Relaxed structures: amorphous SiO2/HfO2 with an oxide layer of 75% Ta and 25% Po

Each slab has the added oxide between SiO2 below and HfO2 above. Learned potentials melted, quenched and relaxed it. DFT then relaxed only its middle, for up to 12 steps.

A slab (Hf24O115Po2Si24Ta6), relaxed in r2SCAN:
171
Lattice="10.5 0 0 0 10.5 0 0 0 30" pbc="T T F"
O 7.371 4.934 5.513
O 4.651 5.591 5.485
O 2.756 3.813 5.721
O 6.246 7.569 5.7
O 1.428 1.684 5.76
O 9.384 2.866 5.755
O 9.777 0.232 6.025
Si 6.162 5.963 6.002
O 4.251 1.66 6.187
Si 10.389 1.69 6.329
Si 8.045 3.649 6.341
Si 3.29 5.213 6.304
O 2.093 6.323 6.316
O 6.211 10.37 6.326
Si 2.782 2.344 6.409
O 6.855 2.518 6.365
O 8.3 8.687 6.473
Si 6.706 8.83 6.646
O 0.492 8.458 6.663
Si 5.757 1.38 6.8
Si 9.676 9.382 6.909
Si 1.117 7.121 7.355
O 6.214 5.723 7.608
O 8.59 4.231 7.781
O 3.717 4.89 7.834
O 10.267 6.33 7.841
O 10.495 1.789 7.96
O 2.528 2.356 8.028
O 6.161 8.542 8.143
O 5.701 1.542 8.413
O 9.468 9.701 8.479
O 0.676 4.146 8.645
Si 9.78 4.975 8.607
Si 5.046 5.304 8.639
O 2.06 7.514 8.626
Si 1.121 2.605 8.802
O 5.382 3.933 9.457
Si 5.267 2.343 9.732
O 4.656 6.425 9.75
O 7.588 6.642 9.893
Si 1.889 8.272 10.06
Po 6.408 8.363 10.136
Si 9.666 9.489 10.073
O 9.515 5.103 10.203
O 2.523 9.783 10.17
O 3.849 1.723 10.26
O 0.285 8.325 10.303
O 0.941 2.298 10.382
O 8.158 9.301 10.618
O 5.106 9.96 10.669
Si 3.719 0.199 10.851
O 6.346 1.979 10.859
O 10.267 0.158 11.009
Si 8.439 5.948 11.053
O 2.637 7.319 11.147
Si 3.918 6.333 11.234
Si 10.351 1.699 11.429
O 8.816 2.25 11.451
O 3.6 4.804 11.657
O 7.479 4.987 11.956
Si 7.363 1.841 12.052
O 9.09 6.989 12.146
O 5.107 6.963 12.166
O 3.458 0.44 12.455
O 7.412 0.414 12.796
O 0.406 2.005 12.93
O 6.751 2.766 13.271
O 9.273 4.046 13.585
Po 3.58 4.223 13.669
Ta 7.403 4.451 13.776
O 3.091 6.173 13.886
O 4.173 8.759 13.868
Si 3.759 10.317 13.9
Hf 8.838 7.651 13.953
Si 0.014 3.114 14.053
O 5.428 5.022 14.077
Ta 5.363 7.267 14.078
O 6.833 8.758 14.146
O 1.255 4.168 14.181
O 7.276 6.419 14.229
Si 7.661 10.226 14.23
O 9.155 9.586 14.27
O 2.296 10.43 14.679
O 4.845 0.578 14.832
O 10.048 6.561 15.11
O 10.014 2.371 15.439
Hf 1.623 5.916 15.403
O 7.415 0.756 15.5
O 7.905 4.091 15.773
O 4.942 7.13 15.892
O 3.169 4.71 15.962
O 2.04 7.79 16.002
Ta 2.069 9.582 16.32
Ta 5.62 0.772 16.641
Hf 9.089 5.568 16.738
O 4.551 2.404 16.779
Ta 8.633 2.399 16.831
O 0.57 4.981 16.833
O 7.827 7.13 16.804
O 6.119 9.414 16.979
O 0.457 9.906 17.109
O 3.624 10.088 17.254
Ta 6.124 7.562 17.381
O 6.932 1.968 17.565
Hf 4.059 4.088 17.635
O 5.611 5.46 17.878
O 9.053 3.832 18.002
O 9.441 1.451 18.332
O 9.698 6.295 18.521
O 2.356 3.546 18.648
O 2.414 6.262 18.559
O 5.19 0.67 18.673
O 2.189 0.713 18.873
Hf 0.876 5.051 18.875
Si 3.701 0.034 19.068
Hf 10.449 10.199 19.052
O 6.024 7.52 19.196
O 8.848 9.129 19.357
O 4.825 3.686 19.593
O 3.607 9.05 19.666
Hf 5.922 5.563 19.93
O 0.816 8.611 19.87
Hf 5.903 2.076 20.103
Hf 9.025 2.617 20.132
O 7.311 3.646 20.119
Hf 9.38 7.426 20.146
Hf 2.534 7.466 20.147
Hf 2.025 2.243 20.166
O 0.366 3.539 20.199
O 0.379 1.03 20.606
O 3.92 1.115 20.578
O 7.655 1.139 20.6
O 0.676 6.22 20.628
O 7.74 6.25 20.641
O 4.113 6.171 20.673
O 2.327 2.241 22.271
O 5.822 2.239 22.265
O 9.331 2.242 22.263
O 2.328 7.489 22.268
O 5.825 7.49 22.267
O 9.328 7.493 22.265
O 2.326 4.967 22.461
O 5.823 4.968 22.456
O 9.325 4.97 22.458
O 2.328 10.216 22.459
O 5.824 10.218 22.463
O 9.328 10.222 22.459
Hf 0.579 0.838 22.752
Hf 4.075 0.837 22.756
Hf 7.575 0.836 22.75
Hf 0.575 6.087 22.751
Hf 4.074 6.088 22.752
Hf 7.574 6.087 22.751
Hf 5.823 3.502 23.846
Hf 9.325 3.501 23.846
Hf 9.327 8.754 23.847
Hf 2.325 3.503 23.853
Hf 2.326 8.752 23.851
Hf 5.825 8.751 23.851
O 0.576 2.212 24.223
O 4.076 2.213 24.225
O 7.576 2.212 24.216
O 0.576 7.464 24.219
O 4.075 7.462 24.223
O 7.577 7.463 24.219
O 0.573 4.653 24.276
O 4.075 4.654 24.279
O 7.572 4.652 24.272
O 0.576 9.905 24.277
O 4.074 9.903 24.283
O 7.576 9.903 24.276

A slab (Hf24O115Po2Si24Ta6), relaxed in r2SCAN:
171
Lattice="10.5 0 0 0 10.5 0 0 0 30" pbc="T T F"
O 0.847 8.879 5.252
O 0.932 1.259 5.468
O 0.265 6.257 5.579
O 2.784 7.264 5.594
Si 1.23 7.497 6.022
Si 0.783 10.255 6.103
O 1.045 3.868 6.173
O 8.918 4.305 6.241
O 5.348 8.243 6.204
O 4.71 5.647 6.332
Si 10.377 4.962 6.486
Si 4.135 7.156 6.451
Si 1.398 2.364 6.597
O 9.794 10.191 6.699
O 8.168 1.87 6.823
O 2.973 2.084 6.898
O 4.761 0.127 6.989
O 6.418 3.913 7.019
O 2.071 10.156 7.122
Si 7.937 3.423 7.196
O 7.31 9.97 7.204
Si 5.804 9.42 7.272
Si 8.584 0.428 7.446
Si 3.33 0.616 7.528
Si 5.347 4.935 7.648
O 1.03 7.616 7.652
O 0.608 2.029 7.978
O 10.328 5.417 8.048
O 3.703 7.353 8.01
O 4.253 4.157 8.557
O 5.888 6.121 8.67
O 8.192 3.64 8.77
Si 0.256 6.779 8.817
O 5.713 8.797 8.776
O 9.165 0.664 8.968
O 3.46 0.611 9.135
Si 4.938 7.411 9.067
Si 10.492 1.499 9.37
O 9.4 7.433 9.464
O 1.358 6.633 9.975
O 2.544 2.855 10.058
Si 3.913 3.717 10.073
O 1.086 0.642 10.192
O 10.067 2.718 10.309
Si 8.537 3.241 10.318
Si 2.576 1.25 10.35
O 5.167 2.857 10.588
O 4.556 7.445 10.596
O 7.654 2.079 11.027
Si 9.171 7.993 10.971
O 7.952 9.016 11.146
O 8.578 4.566 11.224
O 3.705 4.889 11.19
Po 5.88 1.164 11.453
Si 1.141 7.096 11.522
O 0.129 8.377 11.538
O 3.225 1.063 11.822
O 8.605 6.863 12.097
O 0.399 5.792 12.152
Ta 4.076 6.405 12.206
O 2.505 7.5 12.211
Si 9.346 5.38 12.377
O 5.643 9.536 12.541
O 5.931 6.617 12.632
Ta 6.874 8.239 12.61
O 5.813 1.834 13.316
O 0.881 2.873 13.649
Hf 2.47 1.63 13.686
O 9.316 4.604 13.784
O 1.268 0.123 13.939
O 3.706 6.082 14.008
O 3.421 3.361 14.23
O 7.696 8.48 14.252
Si 0.113 3.934 14.588
Si 5.527 1.316 14.882
O 3.95 0.915 15.06
O 1.081 5.182 15.056
O 6.479 0.037 15.203
O 0.261 8.005 15.316
Ta 3.214 4.782 15.383
O 5.382 8.134 15.425
Si 6.751 8.968 15.514
Hf 0.671 9.975 15.628
O 6.073 2.466 15.847
O 10.198 3.262 16.006
O 9.455 0.288 16.073
O 2.523 9.352 16.282
O 4.744 4.909 16.429
O 1.48 1.347 16.65
O 2.518 6.427 16.606
Ta 0.45 6.676 16.586
Po 8.355 1.88 16.81
O 9.129 6.256 16.802
Hf 3.917 7.983 16.752
O 2.518 3.798 16.932
O 7.416 4.327 16.871
O 7.533 8.626 16.869
Hf 3.283 0.536 17.355
Ta 0.898 2.951 17.722
Ta 5.681 3.478 17.675
O 4.475 2.02 17.798
Si 8.018 5.53 17.758
O 7.362 0.478 17.859
O 4.48 9.512 17.916
O 0.7 7.807 18.037
O 0.667 4.926 18.095
Si 7.627 9.462 18.249
O 9.689 2.266 18.448
O 6.766 6.33 18.386
O 4.03 7.098 18.538
Hf 3.067 5.343 18.567
O 7.04 2.758 18.747
O 2.121 0.049 18.927
O 4.783 4.425 19.093
O 9.027 9.216 19.099
O 8.743 5.137 19.194
O 1.938 2.63 19.278
O 6.535 9.07 19.41
Hf 0.822 8.946 19.787
Hf 4.382 8.746 19.979
O 2.042 5.46 20.147
Hf 0.062 5.467 20.172
O 2.514 8.314 20.296
Hf 6.707 5.829 20.368
Hf 8.344 2.576 20.467
Hf 2.422 1.183 20.628
O 4.177 0.226 20.652
O 7.887 0.672 20.811
O 10.193 3.671 20.934
O 5.253 7.205 20.945
O 0.014 7.406 20.859
Hf 7.983 9.155 20.887
O 0.661 0.21 20.956
O 7.007 3.897 21.049
O 7.859 7.191 21.029
O 3.905 2.056 22.574
O 9.152 2.054 22.571
O 3.9 5.548 22.576
O 9.149 5.548 22.578
O 3.903 9.047 22.578
O 9.151 9.045 22.576
O 6.429 2.05 22.766
O 1.177 2.051 22.771
O 1.175 5.55 22.78
O 6.426 5.548 22.773
O 1.177 9.047 22.774
O 6.427 9.048 22.771
Hf 0.065 0.299 23.058
Hf 5.315 0.3 23.06
Hf 0.062 3.799 23.063
Hf 5.311 3.799 23.059
Hf 0.062 7.299 23.066
Hf 5.312 7.297 23.06
Hf 2.65 2.05 24.158
Hf 7.899 2.05 24.155
Hf 2.648 5.548 24.163
Hf 7.897 5.548 24.161
Hf 2.648 9.047 24.162
Hf 7.897 9.047 24.159
O 3.943 0.301 24.53
O 9.191 0.302 24.525
O 3.94 3.799 24.533
O 9.191 3.798 24.535
O 3.94 7.298 24.531
O 9.19 7.299 24.536
O 1.502 0.3 24.584
O 6.752 0.301 24.584
O 1.5 3.797 24.59
O 6.75 3.798 24.584
O 1.499 7.301 24.594
O 6.749 7.299 24.587
